Relaxed point defects in GeS2Ga (P-3m1)

Each is one defect in a periodic cell, named by the atoms that it adds and removes. Nearby atoms may have rearranged, and its site needn't be the most stable one. Unless it was free, the lattice is the bulk crystal's, which may come from another functional.

One Ga vacancy (Ga13Ge14S28, charge -1), relaxed in r2SCAN+rVV10:
55
Lattice="7.1957 6.2317 0 -1.7989 9.3475 0 0 0 15.2731" pbc="T T T"
Ge 0.027 2.033 1.04
Ge 5.427 5.166 1.036
Ge 0.015 8.275 1.041
Ge 3.622 8.273 1.035
Ge 1.821 11.391 1.034
Ge 5.424 11.39 1.033
Ge 1.824 5.159 1.063
S 1.806 3.082 2.289
S -0.02 6.219 2.289
S 3.608 6.232 2.289
S 1.787 9.334 2.274
S 5.402 9.324 2.276
S 3.604 12.461 2.272
S 5.396 15.565 2.295
S 3.593 10.384 5.205
S -0.008 4.132 5.335
S 3.617 4.154 5.34
S 1.782 7.289 5.34
S 5.548 7.162 5.887
S -0.166 10.298 5.897
S 5.413 13.691 5.902
Ga 1.88 9.373 6.439
Ga 5.34 9.399 6.433
Ga 3.588 12.377 6.437
Ga 1.834 3.186 6.471
Ga 0.05 6.162 6.473
Ga 3.523 6.226 6.464
Ga -1.789 9.35 7.651
Ga 1.881 9.357 8.845
Ga 5.352 9.417 8.842
Ga 3.567 12.398 8.844
Ga 1.818 3.206 8.879
Ga 0.067 6.182 8.883
Ga 3.525 6.211 8.871
S -0.008 1.894 9.412
S 5.575 5.288 9.403
S -0.145 8.42 9.421
S 3.617 8.293 9.974
S 1.787 11.425 9.976
S 5.411 11.45 9.974
S 1.815 5.199 10.11
S -0.004 0.019 13.028
S 1.792 3.12 13.047
S 3.606 6.249 13.049
S -0.007 6.26 13.046
S 1.785 9.35 13.031
S 5.412 9.364 13.035
S 3.589 12.503 13.032
Ge -0.028 4.193 14.287
Ge 3.571 4.191 14.288
Ge 1.772 7.31 14.288
Ge 5.378 7.308 14.283
Ge -0.032 10.416 14.285
Ge 3.568 10.426 14.259
Ge 5.366 13.549 14.282

One Ga vacancy (Ga13Ge14S28, charge -3), relaxed in r2SCAN+rVV10:
55
Lattice="7.1957 6.2317 0 -1.7989 9.3475 0 0 0 15.2731" pbc="T T T"
Ge 0.035 2.033 1.017
Ge 1.824 5.145 1.004
Ge 5.431 5.158 1.007
Ge 0.03 8.27 1.001
Ge 3.639 8.267 1.01
Ge 1.832 11.377 1.008
Ge 5.418 11.374 1.009
S 0.009 6.216 2.24
S 1.788 9.327 2.249
S 3.607 12.448 2.248
S 1.803 3.094 2.257
S 3.616 6.215 2.253
S 5.397 9.316 2.26
S 5.394 15.557 2.26
S 3.62 4.181 5.344
S 1.757 7.263 5.342
S 3.613 10.375 5.283
S 0.027 4.113 5.35
S -0.001 10.372 5.449
S 5.418 7.237 5.472
S 5.398 13.526 5.493
Ga 1.859 3.077 6.414
Ga -0.038 6.198 6.421
Ga 3.593 6.274 6.413
Ga 5.385 9.31 6.395
Ga 1.804 9.378 6.386
Ga 3.634 12.437 6.396
Ga 0.009 0.009 7.683
Ga 3.598 6.203 8.849
Ga 1.811 9.309 8.829
Ga 5.448 9.38 8.837
Ga 3.551 12.48 8.833
Ga 1.77 3.132 8.855
Ga 0.028 6.257 8.857
S 0.007 2.074 9.804
S 5.428 5.211 9.76
S -0.011 8.336 9.78
S 3.644 8.313 9.902
S 1.785 11.397 9.915
S 5.385 11.463 9.912
S 1.804 5.199 9.97
S 0.002 0.021 13.01
S 1.79 3.132 13.024
S 0 6.262 13.008
S 3.609 6.251 13.021
S 1.779 9.365 13.016
S 5.387 9.363 13.029
S 3.593 12.486 13.014
Ge -0.023 4.205 14.261
Ge 3.565 4.202 14.264
Ge 1.757 7.312 14.26
Ge 5.365 7.309 14.271
Ge -0.036 10.421 14.264
Ge 3.572 10.433 14.265
Ge 5.362 13.546 14.254

One S vacancy (Ga14Ge14S27, charge -2), relaxed in r2SCAN+rVV10:
55
Lattice="7.1957 6.2317 0 -1.7989 9.3475 0 0 0 15.2731" pbc="T T T"
Ge 0.031 2.042 0.974
Ge 1.83 5.16 0.973
Ge 5.429 5.154 0.96
Ge 0.035 8.272 0.966
Ge 3.629 8.276 0.965
Ge 1.825 11.393 0.976
Ge 5.427 11.39 0.979
S 1.803 3.094 2.218
S 0.013 6.213 2.22
S 3.611 6.217 2.21
S 1.803 9.327 2.213
S 5.397 9.332 2.214
S 3.592 12.453 2.22
S 5.396 15.556 2.207
S -0.037 4.14 5.274
S -0.007 10.328 5.347
S 3.543 10.398 5.296
S 5.363 13.45 5.318
S 5.391 7.235 5.421
S 1.788 7.256 5.397
S 3.477 4.09 5.544
Ga -0.033 6.172 6.418
Ga 3.585 6.226 6.506
Ga -1.778 9.259 6.5
Ga 1.806 9.356 6.457
Ga 5.35 9.392 6.459
Ga 3.587 12.434 6.463
Ga 1.616 3.011 6.588
Ga 0.075 6.204 8.871
Ga 3.625 6.235 8.934
Ga 1.959 9.429 8.912
Ga 5.707 9.522 8.924
Ga -1.489 9.581 8.947
Ga 3.584 12.558 8.9
Ga 0.938 2.679 8.953
S 1.756 11.508 9.849
S 1.805 5.06 9.857
S 5.531 5.318 9.888
S 0.177 8.268 9.918
S 3.796 8.345 9.916
S 5.394 11.59 9.971
S 0.015 0.032 12.97
S 1.781 3.122 12.982
S 0.013 6.243 12.985
S 3.603 6.253 12.968
S 1.804 9.368 12.98
S 5.411 9.371 12.983
S 3.596 12.487 12.967
Ge -0.021 4.19 14.236
Ge 3.579 4.195 14.208
Ge 1.781 7.306 14.222
Ge 5.375 7.305 14.217
Ge -0.025 10.423 14.23
Ge 3.569 10.427 14.216
Ge 5.376 13.536 14.208

One interstitial Ga atom (Ga15Ge14S28, charge -1), loosely relaxed in r2SCAN+rVV10:
57
Lattice="7.1957 6.2317 0 -1.7989 9.3475 0 0 0 15.2731" pbc="T T T"
Ge -0.047 2.129 0.645
Ge 5.214 5.095 0.776
Ge 1.763 5.317 0.782
Ge 3.446 8.535 0.851
Ge 5.387 11.447 0.853
Ge -0.035 8.368 1.024
Ge 1.848 11.074 1.039
S 1.676 3.227 1.906
S 6.923 6.19 1.941
S 3.524 6.284 2.024
S 5.376 9.356 2.023
S -0.011 6.258 2.129
S 3.565 12.437 2.117
S 1.021 9.61 2.733
Ga 0.739 1.596 3.622
S 0.118 4.125 5.434
S 3.684 4.094 5.412
S 1.915 7.218 5.426
S 5.499 7.193 5.447
S 3.71 10.325 5.409
S 5.494 13.47 5.424
S 0.153 10.317 5.865
Ga 0.111 6.204 6.499
Ga 3.689 6.168 6.52
Ga 5.514 9.292 6.477
Ga 3.693 12.408 6.476
Ga 1.911 3.184 6.609
Ga -1.774 9.233 6.62
Ga 2.057 9.215 6.615
Ga 0.118 6.199 8.929
Ga 5.497 9.29 8.913
Ga 3.696 12.425 8.914
Ga 1.898 3.123 9.009
Ga 3.698 6.173 8.967
Ga -1.731 9.271 9.02
Ga 1.969 9.266 9.015
S 5.503 11.379 9.948
S 0.1 2.033 9.985
S 0.118 8.265 10.005
S 1.915 11.381 9.983
S 5.474 5.111 10.051
S 1.888 5.186 10.062
S 3.768 8.234 10.059
S 1.753 3.141 12.835
S 5.431 9.364 12.797
S 3.554 6.203 12.91
S -0.014 6.277 12.9
S -1.728 9.347 12.912
S 1.849 9.38 12.908
S 3.606 12.497 12.91
Ge 3.538 4.123 14.125
Ge -0.031 4.207 14.061
Ge 1.807 7.329 14.15
Ge -0.067 10.427 14.135
Ge 3.671 10.362 14.082
Ge 5.119 7.428 14.247
Ge 5.37 13.601 14.153

One interstitial Ga atom (Ga15Ge14S28, charge -3), loosely relaxed in r2SCAN+rVV10:
57
Lattice="7.1957 6.2317 0 -1.7989 9.3475 0 0 0 15.2731" pbc="T T T"
Ge 5.366 5.182 0.733
Ge -0.047 8.335 0.728
Ge 3.625 8.372 0.681
Ge 5.322 11.505 0.765
Ge -0.016 2.151 0.977
Ge 1.664 11.453 0.981
Ge 1.797 5.225 1.212
S 7.077 6.195 1.977
S -0.21 6.41 2.017
S 3.737 6.478 1.971
S 1.796 9.263 1.975
S 5.252 9.46 2.016
S 3.567 12.522 2.067
Ga 1.687 2.464 2.7
S 1.936 4.54 3.343
S -0.023 10.56 4.723
S 1.861 7.077 5.446
S 5.458 13.34 5.399
S 5.519 7.128 5.493
S -0.13 3.999 5.566
S 3.464 10.197 5.561
S 3.745 4.036 5.653
Ga 1.808 2.895 6.311
Ga -1.337 9.202 6.434
Ga 0.038 6.097 6.484
Ga 3.711 6.18 6.55
Ga 1.448 9.13 6.568
Ga 5.284 9.147 6.584
Ga 3.728 12.271 6.575
Ga 1.874 2.851 8.758
Ga 0.043 6.106 8.904
Ga -1.746 9.174 8.851
Ga 3.683 6.135 8.966
Ga 1.969 9.087 8.957
Ga 5.411 9.162 9.001
Ga 3.703 12.302 8.974
S 1.864 4.968 9.831
S 0.103 1.918 9.929
S 1.863 11.265 9.932
S 5.455 5.029 10.006
S 0.045 8.142 9.999
S 5.494 11.262 10.033
S 3.739 8.103 10.213
S 1.722 3.141 12.93
S 0.012 6.271 12.89
S 3.565 6.256 12.934
S 7.152 6.307 12.868
S 1.707 9.357 12.918
S 5.371 9.425 12.944
S 3.534 12.506 12.854
Ge 5.325 13.582 14.039
Ge 1.757 7.34 14.147
Ge 5.368 7.382 14.146
Ge -0.098 4.2 14.203
Ge 3.546 4.185 14.173
Ge -0.111 10.502 14.19
Ge 3.42 10.507 14.186

One interstitial Ge atom (Ga14Ge15S28, charge -2), loosely relaxed in r2SCAN+rVV10:
57
Lattice="7.1957 6.2317 0 -1.7989 9.3475 0 0 0 15.2731" pbc="T T T"
Ge 0.152 2.366 0.716
Ge 1.903 5.278 0.711
Ge 1.968 11.4 0.692
Ge 5.776 10.905 0.821
Ge 5.434 5.108 0.983
Ge -0.322 8.511 1.04
Ge 3.558 8.319 1.053
S 2.083 3.245 1.87
S 0.06 6.135 1.972
S 3.633 12.333 1.972
S 3.541 6.179 2.11
S 1.607 9.378 2.106
S 5.112 15.064 2.734
S 4.713 9.166 2.847
Ge 6.797 8.101 3.033
S 3.569 4.135 5.379
S -0.038 4.165 5.407
S 1.756 7.248 5.412
S -0.023 10.351 5.406
S 5.345 7.223 5.519
S 3.534 10.413 5.498
S 5.373 13.436 5.507
Ga 1.772 3.101 6.437
Ga -0.003 6.203 6.538
Ga 3.523 6.182 6.5
Ga 1.761 9.318 6.505
Ga 5.363 9.353 6.481
Ga 3.537 12.473 6.542
Ga 5.391 15.54 6.497
Ga 0.007 0.006 8.907
Ga 1.799 3.129 8.873
Ga 3.579 6.22 8.914
Ga 1.795 9.343 8.92
Ga 5.398 9.353 8.898
Ga 3.582 12.498 8.946
Ga 0.017 6.24 8.956
S 0.014 2.087 9.937
S 3.613 8.3 9.944
S 1.808 5.173 9.994
S 5.401 5.229 9.978
S -0.002 8.334 9.984
S 1.784 11.431 9.953
S 5.388 11.429 9.956
S 0.123 6.402 12.672
S 2.033 9.419 12.71
S 1.908 3.232 12.822
S 5.585 9.407 12.77
S 3.66 12.553 12.781
S 3.681 6.339 12.937
S 0.008 0.01 12.954
Ge 0.08 4.344 13.941
Ge 1.839 7.453 14.01
Ge 3.664 10.445 14.007
Ge 3.662 4.213 14.069
Ge 5.48 13.422 14.106
Ge 5.543 7.399 14.207
Ge -0.052 10.464 14.207

One interstitial Ge atom (Ga14Ge15S28, charge -4), loosely relaxed in r2SCAN+rVV10:
57
Lattice="7.1957 6.2317 0 -1.7989 9.3475 0 0 0 15.2731" pbc="T T T"
Ge 2.077 5.024 0.886
Ge 5.348 5.135 1.01
Ge 1.783 11.611 1.013
Ge -0.018 2.085 1.085
Ge 0.041 8.286 1.086
Ge 3.6 8.363 1.071
Ge 5.45 11.468 1.168
S 3.603 6.221 2.245
S 0.013 0.02 2.257
S 1.699 3.131 2.34
S -0.041 6.283 2.321
S 1.809 9.415 2.279
S 5.388 9.327 2.365
S 3.503 12.493 2.359
S 5.442 13.579 5.028
S -0.139 4.175 5.052
S 1.812 7.201 5.114
S 3.569 4.134 5.186
S 5.36 7.245 5.227
S -0.006 10.387 5.196
S 3.55 10.369 5.228
Ga 1.655 3.176 6.176
Ga -0.034 6.231 6.154
Ga -1.788 9.335 6.238
Ga 3.694 12.532 6.175
Ga 3.566 6.177 6.275
Ga 1.766 9.254 6.273
Ga 5.363 9.347 6.251
Ga 1.696 3.123 8.561
Ga 0.006 6.171 8.596
Ga 3.73 12.466 8.562
Ga 3.626 6.109 8.703
Ga 1.783 9.17 8.691
Ga -1.78 9.327 8.666
Ga 5.371 9.287 8.678
Ge 1.816 11.39 9.374
S -0.031 2.052 9.725
S 5.476 5.145 9.724
S 1.771 5.172 9.712
S -0.05 8.188 9.731
S 3.621 8.171 9.737
S 5.466 11.357 9.697
S 1.797 11.972 11.441
S 3.607 6.365 13.027
S 4.21 12.358 13.017
S 1.398 3.131 13.165
S 0.152 6.285 13.223
S 5.383 9.332 13.202
S 1.795 9.411 13.17
S 5.402 15.546 13.176
Ge 3.601 4.015 13.965
Ge 1.872 7.34 14.398
Ge 5.329 7.269 14.365
Ge -0.086 10.458 14.387
Ge 3.581 10.504 14.354
Ge 5.512 13.504 14.447
Ge -0.11 4.196 14.515

One interstitial S atom (Ga14Ge14S29, charge -2), relaxed in r2SCAN+rVV10:
57
Lattice="7.1957 6.2317 0 -1.7989 9.3475 0 0 0 15.2731" pbc="T T T"
Ge 1.888 5.136 0.846
Ge 5.467 5.107 0.845
Ge 3.531 8.364 0.832
Ge 0.08 2.006 0.853
Ge 5.476 11.342 0.895
Ge 0.116 8.264 0.995
Ge 1.903 11.245 1.006
S 3.657 6.206 2.045
S 1.795 3.115 2.091
S 0.084 6.17 2.134
S 5.401 9.271 2.08
S 3.676 12.429 2.149
S 5.382 15.52 2.099
S 1.617 9.415 2.59
S 0.491 10.108 4.254
S 3.58 4.126 5.337
S -0.02 4.215 5.277
S 1.801 7.135 5.3
S 5.288 7.287 5.328
S 3.737 10.452 5.305
S 5.375 13.596 5.344
Ga 1.756 9.386 6.059
Ga -0.036 6.275 6.395
Ga 5.448 9.361 6.409
Ga 3.605 12.483 6.404
Ga 3.557 6.194 6.454
Ga 1.72 3.5 6.581
Ga 6.809 6.145 6.619
S 1.395 1.276 6.875
Ga 1.751 9.387 8.55
Ga -0.024 6.276 8.842
Ga 5.396 9.37 8.841
Ga 3.545 12.526 8.848
Ga 3.552 6.242 8.921
Ga 1.726 3.289 8.989
Ga 7.01 6.227 9.021
S -0.012 8.382 9.799
S 3.552 8.385 9.827
S 1.752 11.409 9.796
S 5.365 11.469 9.877
S -0.061 2.133 10.004
S 5.245 5.141 10.11
S 1.735 5.36 10.083
S 1.868 3.068 12.908
S 0.046 6.196 12.934
S 3.651 6.163 12.925
S -1.636 9.276 12.928
S 5.483 9.305 12.877
S 1.915 9.315 12.954
S 3.687 12.434 12.963
Ge 0.05 4.125 14.131
Ge 3.646 4.103 14.168
Ge 1.88 7.23 14.151
Ge 0.011 10.346 14.181
Ge 3.7 10.318 14.164
Ge 5.473 13.545 14.201
Ge 5.238 7.355 14.288

One interstitial S atom (Ga14Ge14S29, charge -4), loosely relaxed in r2SCAN+rVV10:
57
Lattice="7.1957 6.2317 0 -1.7989 9.3475 0 0 0 15.2731" pbc="T T T"
Ge 5.422 5.158 0.945
Ge 3.585 8.326 0.913
Ge 1.941 4.994 0.975
Ge 0.042 8.25 0.964
Ge 5.466 11.406 0.964
Ge 1.749 11.577 0.996
Ge -0.024 2.069 1.055
S 3.616 6.264 2.138
S -0.059 6.236 2.189
S 5.314 9.315 2.207
S 1.792 9.354 2.172
S 3.608 12.425 2.184
S 5.383 15.541 2.198
S 1.416 3.18 2.485
S 3.54 4.423 4.712
S 0.018 10.336 5.131
S 5.627 13.614 5.182
S -0.139 4.299 5.286
S 5.422 7.353 5.39
S 3.573 10.525 5.412
S 1.837 7.418 5.507
Ga 1.835 3.223 5.559
Ga 3.631 6.132 6.293
Ga -1.745 9.359 6.344
Ga 0.034 6.323 6.447
Ga 3.56 12.9 6.423
Ga 5.339 9.462 6.458
Ga 1.787 9.618 6.547
S 2.701 3.093 7.614
Ga 3.671 5.944 8.719
Ga 5.415 15.433 8.788
Ga 0.054 6.108 8.897
Ga 5.434 9.359 8.881
Ga 3.597 11.993 8.86
Ga 1.836 9.435 8.983
Ga 1.866 2.992 9.67
S 5.448 5.014 9.841
S 3.648 8.179 9.772
S 0.013 8.212 9.892
S -0.075 1.881 9.984
S 1.894 5.254 10.1
S 5.685 11.253 10.143
S 1.775 11.164 10.555
S 3.998 12.349 12.78
S -1.788 9.324 13.046
S 1.784 3.11 13.094
S 0.093 6.224 13.075
S 3.644 6.178 13.09
S 1.798 9.264 13.112
S 5.467 9.291 13.073
Ge 5.411 13.454 14.213
Ge 3.669 3.942 14.274
Ge -0.074 4.136 14.316
Ge 1.837 7.206 14.337
Ge 5.377 7.275 14.302
Ge -0.017 10.349 14.3
Ge 3.477 10.553 14.282

Ga in place of one S atom (Ga15Ge14S27, charge -1), loosely relaxed in r2SCAN+rVV10:
56
Lattice="7.1957 6.2317 0 -1.7989 9.3475 0 0 0 15.2731" pbc="T T T"
Ge 1.812 5.188 0.925
Ge 3.633 8.3 0.941
Ge 1.808 11.375 0.95
Ge 5.397 11.403 0.961
Ge -0.124 8.372 1.117
Ge 0.052 1.93 1.186
Ge 5.514 5.217 1.197
S 1.849 3.188 2.189
S 0.036 6.182 2.178
S 3.532 6.228 2.182
S 1.833 9.312 2.184
S 5.344 9.38 2.197
S 3.563 12.37 2.201
Ga -1.793 9.337 2.77
S -0.004 4.144 5.34
S 3.597 4.151 5.344
S 1.789 7.265 5.346
S 5.386 7.262 5.34
S -0.007 10.385 5.329
S 3.595 10.38 5.342
S 5.395 13.495 5.338
Ga 1.805 3.114 6.409
Ga -0.002 6.217 6.411
Ga 3.588 6.23 6.415
Ga -1.799 9.345 6.4
Ga 1.798 9.348 6.408
Ga 5.392 9.339 6.41
Ga 3.603 12.455 6.407
Ga 0.003 0.004 8.836
Ga 1.801 3.126 8.842
Ga 0.011 6.232 8.844
Ga 3.599 6.23 8.845
Ga 1.803 9.353 8.839
Ga 5.404 9.35 8.84
Ga 3.604 12.469 8.838
S 0.011 2.078 9.904
S 1.808 5.196 9.922
S 5.407 5.198 9.904
S 0.006 8.313 9.9
S 3.607 8.314 9.901
S 1.809 11.431 9.9
S 5.405 11.429 9.902
S 1.834 3.136 13.014
S -0.041 6.205 13.026
S 3.6 6.276 13.032
S -1.788 9.35 12.986
S 1.81 9.349 12.969
S 5.419 9.384 12.981
S 3.585 12.5 12.989
Ge 3.584 10.404 14.188
Ge 0.032 4.077 14.292
Ge 3.684 4.27 14.318
Ge 1.657 7.329 14.304
Ge 5.391 7.284 14.271
Ge -0.031 10.422 14.259
Ge 5.396 13.539 14.274

Ga in place of one S atom (Ga15Ge14S27, charge -3), loosely relaxed in r2SCAN+rVV10:
56
Lattice="7.1957 6.2317 0 -1.7989 9.3475 0 0 0 15.2731" pbc="T T T"
Ge 3.678 8.382 0.943
Ge 1.848 5.269 0.957
Ge 1.89 11.466 0.962
Ge 5.441 11.504 0.997
Ge 0.1 2.053 1.071
Ge -0.017 8.404 1.139
Ge 5.488 5.299 1.349
S 1.87 3.252 2.177
S 0.06 6.237 2.25
S 1.904 9.397 2.197
S 5.385 9.463 2.19
S 3.522 6.323 2.271
S 3.572 12.436 2.3
Ga 0.109 0.152 2.62
S -0.492 10.163 4.635
S 3.601 10.302 5.331
S 5.325 13.331 5.346
S 3.541 4.084 5.392
S 5.212 7.179 5.373
S 1.651 7.334 5.43
S 0.05 3.999 5.47
Ga 5.341 15.488 6.215
Ga 1.989 2.615 6.349
Ga -0.026 6.111 6.423
Ga 3.402 6.209 6.436
Ga 5.369 9.266 6.421
Ga 1.615 9.654 6.431
Ga 3.541 12.351 6.398
Ga -1.744 9.311 8.681
Ga 1.818 3.043 8.764
Ga -0.008 6.144 8.844
Ga 1.9 9.226 8.835
Ga 3.559 12.35 8.825
Ga 3.556 6.169 8.856
Ga 5.371 9.246 8.857
S 5.449 5.136 9.772
S -0.024 8.25 9.848
S 0.022 1.978 9.852
S 1.787 5.114 9.945
S 5.382 11.344 9.904
S 1.798 11.352 9.93
S 3.663 8.179 10.034
S 0.064 0.116 13.039
S 5.484 9.44 13.035
S 1.9 9.462 12.979
S 3.616 12.546 13.048
S 1.856 3.245 13.089
S -0.004 6.338 13.06
S 3.664 6.312 13.085
Ge 3.595 10.499 14.231
Ge 0.024 4.209 14.342
Ge 1.741 7.428 14.289
Ge 5.449 7.386 14.323
Ge -0.023 10.524 14.3
Ge 5.459 13.654 14.35
Ge 3.673 4.316 14.351

Ga in place of one S atom (Ga15Ge14S27, charge -4, atomic moments summing to 0.6 μB), loosely relaxed in r2SCAN+rVV10:
56
Lattice="7.1957 6.2317 0 -1.7989 9.3475 0 0 0 15.2731" pbc="T T T"
Ge 1.803 5.187 0.885
Ge 3.614 8.304 0.901
Ge 1.805 11.387 0.926
Ge 5.39 11.401 0.927
Ge 0.047 1.904 1.086
Ge 5.533 5.246 1.103
Ge -0.159 8.392 1.081
S 3.525 6.252 2.145
S 1.835 3.188 2.159
S 0.014 6.175 2.161
S 1.809 9.331 2.158
S 5.311 9.387 2.158
S 3.561 12.401 2.174
Ga 7.174 6.248 2.754
S -0.347 10.557 4.963
S 5.21 7.356 5.336
S 3.442 10.449 5.338
S -0.214 4.22 5.415
S 1.646 7.364 5.376
S 5.291 13.565 5.378
S 3.471 4.259 5.457
Ga 1.642 3.084 6.348
Ga 7.114 6.372 6.328
Ga -0.09 6.287 6.442
Ga 3.495 12.484 6.426
Ga 3.441 6.417 6.514
Ga 5.155 9.376 6.502
Ga 1.439 9.594 6.487
Ga 1.982 2.912 8.765
Ga 2.216 9.114 8.813
Ga -1.522 9.302 8.759
Ga 3.726 12.355 8.843
Ga 0.137 6.169 8.862
Ga 3.79 6.221 8.928
Ga 5.516 9.181 8.932
S 1.965 5.064 9.837
S 5.648 5.098 9.837
S 0.214 1.962 9.934
S 0.197 8.227 9.914
S 1.977 11.319 9.926
S 5.539 11.321 9.913
S 3.959 8.104 10.265
S 0 0.02 12.978
S 1.757 3.127 13.013
S -0.032 6.246 13.025
S 1.807 9.355 12.979
S 5.405 9.396 13.009
S 3.57 12.49 12.986
S 3.621 6.241 13.064
Ge 5.35 7.307 14.249
Ge 3.551 10.417 14.201
Ge -0.077 10.476 14.242
Ge 5.382 13.539 14.232
Ge 0.026 4.052 14.33
Ge 3.773 4.333 14.405
Ge 1.556 7.39 14.368

Ge in place of one Ga atom (Ga13Ge15S28, charge -1), loosely relaxed in r2SCAN+rVV10:
56
Lattice="7.1957 6.2317 0 -1.7989 9.3475 0 0 0 15.2731" pbc="T T T"
Ge 0.029 2.032 0.994
Ge 1.821 5.145 0.98
Ge 5.426 5.149 0.997
Ge 0.031 8.273 0.997
Ge 3.629 8.27 1.005
Ge 1.832 11.379 1.007
Ge 5.429 11.397 0.976
S 1.796 3.096 2.235
S 0.005 6.217 2.231
S 3.579 6.198 2.216
S 5.406 9.356 2.214
S 3.61 12.446 2.243
S 5.395 15.556 2.243
S 1.8 9.33 2.25
S 5.01 7.479 4.904
S 3.507 4.21 5.326
S -0.088 4.251 5.409
S 1.639 7.343 5.37
S -0.117 10.409 5.401
S 3.442 10.477 5.404
S 5.286 13.618 5.429
Ga 3.566 6.356 6.281
Ga 5.278 9.3 6.284
Ga 1.73 3.178 6.419
Ga 3.49 12.534 6.449
Ga -0.107 6.363 6.514
Ge 6.967 6.414 6.544
Ga 1.663 9.37 6.501
Ga 3.76 6.219 8.745
Ga 5.498 9.22 8.729
Ga 1.872 3.058 8.841
Ga 0.109 6.237 8.937
Ga -1.433 9.133 8.94
Ga 1.848 9.254 8.945
Ga 3.65 12.445 8.87
S 1.967 5.144 9.849
S 5.474 11.328 9.836
S 0.094 2.024 9.883
S 5.505 5.17 9.905
S 3.736 8.251 9.892
S 1.867 11.372 9.939
S 0.274 8.147 10.264
S 0.006 0.02 13.018
S 1.8 3.128 13.014
S 0.003 6.225 13.038
S 3.602 6.242 13.015
S 1.816 9.366 13.038
S 5.393 9.356 13.022
S 3.611 12.474 13.022
Ge -0.026 4.176 14.272
Ge 3.572 4.19 14.253
Ge 1.774 7.302 14.264
Ge 5.37 7.304 14.262
Ge -0.022 10.425 14.261
Ge 3.583 10.426 14.274
Ge 5.373 13.541 14.263

Ge in place of one S atom (Ga14Ge15S27, charge -2), relaxed in r2SCAN+rVV10:
56
Lattice="7.1957 6.2317 0 -1.7989 9.3475 0 0 0 15.2731" pbc="T T T"
Ge 0.034 2.041 0.961
Ge 1.829 5.147 0.992
Ge 5.413 5.146 0.993
Ge 0.01 8.26 0.988
Ge 3.622 8.275 0.979
Ge 1.852 11.38 0.96
Ge 5.43 11.397 0.979
S 1.777 3.1 2.22
S -0.014 6.208 2.238
S 3.592 6.215 2.234
S -1.776 9.339 2.22
S 1.817 9.335 2.217
S 5.403 9.316 2.214
S 3.597 12.433 2.231
S 1.778 7.268 5.344
S 3.575 10.367 5.334
S 5.389 13.502 5.336
S -0.017 4.125 5.396
S 3.569 4.161 5.356
S 5.394 7.279 5.396
S -0.046 10.396 5.423
Ga -0.016 6.213 6.421
Ga 3.593 6.241 6.429
Ga 1.775 9.352 6.427
Ga 3.588 12.454 6.382
Ga 5.367 9.353 6.541
Ga 1.794 3.127 6.56
Ga 5.369 15.554 6.551
Ga 3.584 12.471 8.804
Ga 0.006 6.229 8.851
Ga 3.575 6.267 8.86
Ga 1.771 9.341 8.856
Ga 1.689 3.052 9.019
Ga 7.153 6.363 9.006
Ga 5.495 9.309 9.003
S 5.317 5.145 9.892
S 1.815 5.245 9.915
S 0.007 8.268 9.896
S 3.543 8.333 9.916
S 1.865 11.403 9.891
S 5.375 11.517 9.894
Ge -0.017 2.084 10.413
S 1.814 3.149 12.979
S 3.579 6.235 13.008
S -0.025 6.256 13.017
S -1.798 9.346 12.965
S 1.825 9.369 13.009
S 5.411 9.37 12.96
S 3.59 12.477 13.053
Ge -0.031 4.179 14.22
Ge 1.775 7.308 14.248
Ge 5.379 7.312 14.198
Ge -0.038 10.426 14.202
Ge 3.568 4.187 14.274
Ge 3.574 10.41 14.271
Ge 5.375 13.55 14.281

Ge in place of one S atom (Ga14Ge15S27, charge -4), relaxed in r2SCAN+rVV10:
56
Lattice="7.1957 6.2317 0 -1.7989 9.3475 0 0 0 15.2731" pbc="T T T"
Ge 1.8 5.139 0.913
Ge 3.625 8.278 0.942
Ge 5.399 11.383 0.939
Ge 0.041 1.929 1.038
Ge 5.499 5.211 1.038
Ge 1.831 11.373 0.975
Ge -0.086 8.331 1.055
S 1.823 3.144 2.203
S 0.022 6.155 2.187
S 3.526 6.22 2.159
S 1.812 9.322 2.201
S 5.33 9.38 2.181
S 3.59 12.41 2.208
Ge 5.384 15.555 2.566
S 5.04 7.454 5.02
S 1.576 7.36 5.322
S 3.461 4.242 5.373
S -0.211 10.459 5.384
S 5.224 13.569 5.363
S -0.159 4.27 5.483
S 3.339 10.458 5.45
Ga 1.677 3.167 6.444
Ga 3.467 6.388 6.354
Ga 5.198 9.334 6.361
Ga -0.171 6.437 6.544
Ga 6.771 6.42 6.482
Ga 1.511 9.359 6.522
Ga 3.473 12.546 6.451
Ga 3.877 6.17 8.778
Ga -1.417 9.067 8.794
Ga 5.555 9.124 8.764
Ga 1.923 3.024 8.855
Ga 0.212 6.221 8.95
Ga 1.904 9.16 8.946
Ga 3.726 12.406 8.865
S 5.557 11.281 9.817
S 0.167 1.945 9.887
S 2.057 5.092 9.893
S 1.936 11.31 9.909
S 5.593 5.094 9.957
S 3.799 8.186 9.956
S 0.334 8.112 10.28
S 0.027 0.027 13.029
S 1.73 3.115 13.019
S 5.356 9.349 13.029
S 3.618 12.465 13.025
S -0.009 6.244 13.066
S 3.657 6.228 13.057
S 1.794 9.38 13.05
Ge -0.004 4.104 14.317
Ge 3.689 4.278 14.349
Ge 5.347 7.302 14.288
Ge 3.562 10.419 14.267
Ge -0.074 10.484 14.291
Ge 5.376 13.543 14.277
Ge 1.62 7.367 14.37
